Relaxed surfaces of W3Ta2Au2 (I4/mmm)

Miller indices refer to the conventional cell with roughly a = 3.3 Å, c = 21.8 Å. A slab's termination, or an adsorbate's site, needn't be the most stable one. Unless it was free, the lattice is the bulk crystal's, which may come from another functional.

A (001) slab (2 Au, 2 Ta and 3 W atoms), relaxed in PBEsol:
7
Lattice="3.2612 0 0 0 3.2612 0 0 0 24.1444" pbc="T T F"
Au 0 0 7.394
Ta 1.631 1.631 8.995
W 0 0 10.528
W 1.631 1.631 12.072
W 0 0 13.617
Ta 1.631 1.631 15.15
Au 0 0 16.75
